Relaxed surfaces of Mn2FeB2 (Cmmm)

Miller indices refer to the conventional cell with roughly a = 2.9 Å, b = 10.6 Å, c = 2.9 Å. A slab's termination, or an adsorbate's site, needn't be the most stable one. Unless it was free, the lattice is the bulk crystal's, which may come from another functional.

A (111) slab (12 B, 6 Fe and 12 Mn atoms, net moment 43.9 μB), relaxed in r2SCAN:
30
Lattice="4.1233 0 0 -1.0381 5.4298 0 0 0 25.2239" pbc="T T F"
B 3.098 2.921 7.16
Mn 1.081 3.524 7.264
Fe 3.136 5.009 7.508
B 0.038 1.733 7.838
Mn 2.124 1.108 7.873
B 1.041 2.505 9.164
Mn 3.119 3.168 9.307
Fe 1.058 4.647 9.577
Mn 0.03 0.692 9.835
B 2.089 1.347 9.999
B 3.129 2.127 11.195
Mn 1.066 2.785 11.316
Fe 3.129 4.259 11.605
Mn 2.105 0.303 11.883
B 0.044 0.957 12.008
B 1.081 1.733 13.216
Mn 3.144 2.387 13.341
Fe 1.082 3.861 13.619
Mn -0.978 5.335 13.908
B 2.12 0.563 14.029
B 3.16 1.343 15.225
Mn 1.095 1.998 15.389
Fe 3.153 3.473 15.647
Mn 1.092 4.952 15.917
B 0.084 0.185 16.06
B 1.088 0.957 17.386
Mn 3.125 1.583 17.351
Fe 1.075 3.111 17.716
Mn 3.13 4.596 17.96
B 1.113 5.199 18.064

A (101) slab (20 B, 10 Fe and 20 Mn atoms, net moment 73.4 μB), relaxed in r2SCAN:
50
Lattice="4.1233 0 0 0 10.662 0 0 0 23.5572" pbc="T T F"
Fe 4.101 0 7.125
Mn 2.032 1.502 7.164
B 0.015 2.115 7.164
B 0.015 8.547 7.164
Mn 2.032 9.16 7.164
B 3.07 3.162 8.034
B 3.07 7.5 8.034
Mn 0.989 3.769 8.186
Fe 3.053 5.331 8.154
Mn 0.989 6.893 8.186
Fe 2.057 0 9.246
Mn 4.118 1.481 9.228
B 2.075 2.166 9.215
B 2.075 8.496 9.215
Mn 4.118 9.181 9.228
B 1.023 3.152 10.239
Mn 3.082 3.816 10.198
Fe 1.014 5.331 10.201
Mn 3.082 6.846 10.198
B 1.023 7.51 10.239
Fe 4.109 0 11.298
Mn 2.046 1.498 11.285
B 4.11 2.163 11.276
B 4.11 8.499 11.276
Mn 2.046 9.164 11.285
B 3.069 3.168 12.281
Mn 1.01 3.833 12.273
Fe 3.07 5.331 12.259
Mn 1.01 6.829 12.273
B 3.069 7.494 12.281
B 2.033 2.179 13.318
B 2.033 8.483 13.318
Fe 2.041 0 13.356
Mn 4.097 1.515 13.359
Mn 4.097 9.147 13.359
B 0.981 3.165 14.342
Mn 3.061 3.85 14.329
Fe 0.999 5.331 14.311
Mn 3.061 6.812 14.329
B 0.981 7.497 14.342
Fe 0.002 0 15.403
Mn 2.067 1.562 15.371
Mn 2.067 9.1 15.371
B 4.109 2.169 15.523
B 4.109 8.493 15.523
B 3.041 3.216 16.393
Mn 1.024 3.829 16.393
Fe 3.078 5.331 16.433
Mn 1.024 6.833 16.393
B 3.041 7.446 16.393

A (041) slab (12 B, 6 Fe and 12 Mn atoms, net moment 44.8 μB), relaxed in r2SCAN:
30
Lattice="2.9259 0 0 1.463 7.8855 0 0 0 24.8328" pbc="T T F"
B 2.926 3.957 7.229
Mn 2.926 6.186 7.387
Fe 2.926 0.39 7.469
Mn 1.463 2.495 7.62
B 1.463 4.647 7.723
B 2.926 1.859 9.105
Mn 2.926 4.059 9.391
Fe 1.463 6.126 9.46
Mn 1.463 0.339 9.568
B 1.463 2.536 9.845
B 1.463 7.598 11.053
Mn 2.926 1.906 11.315
Fe 1.463 3.997 11.449
Mn 2.926 6.081 11.563
B 1.463 0.382 11.79
B 1.463 5.471 13.043
Mn 1.463 7.657 13.27
Fe 1.463 1.856 13.384
Mn 2.926 3.947 13.518
B 2.926 6.141 13.779
B 1.463 3.317 14.988
Mn 1.463 5.514 15.265
Mn 2.926 1.794 15.442
Fe 2.926 7.612 15.373
B 2.926 3.994 15.728
B 1.463 1.206 17.109
Mn 1.463 3.358 17.213
Fe 2.926 5.463 17.364
Mn 1.463 7.553 17.446
B 2.926 1.896 17.604
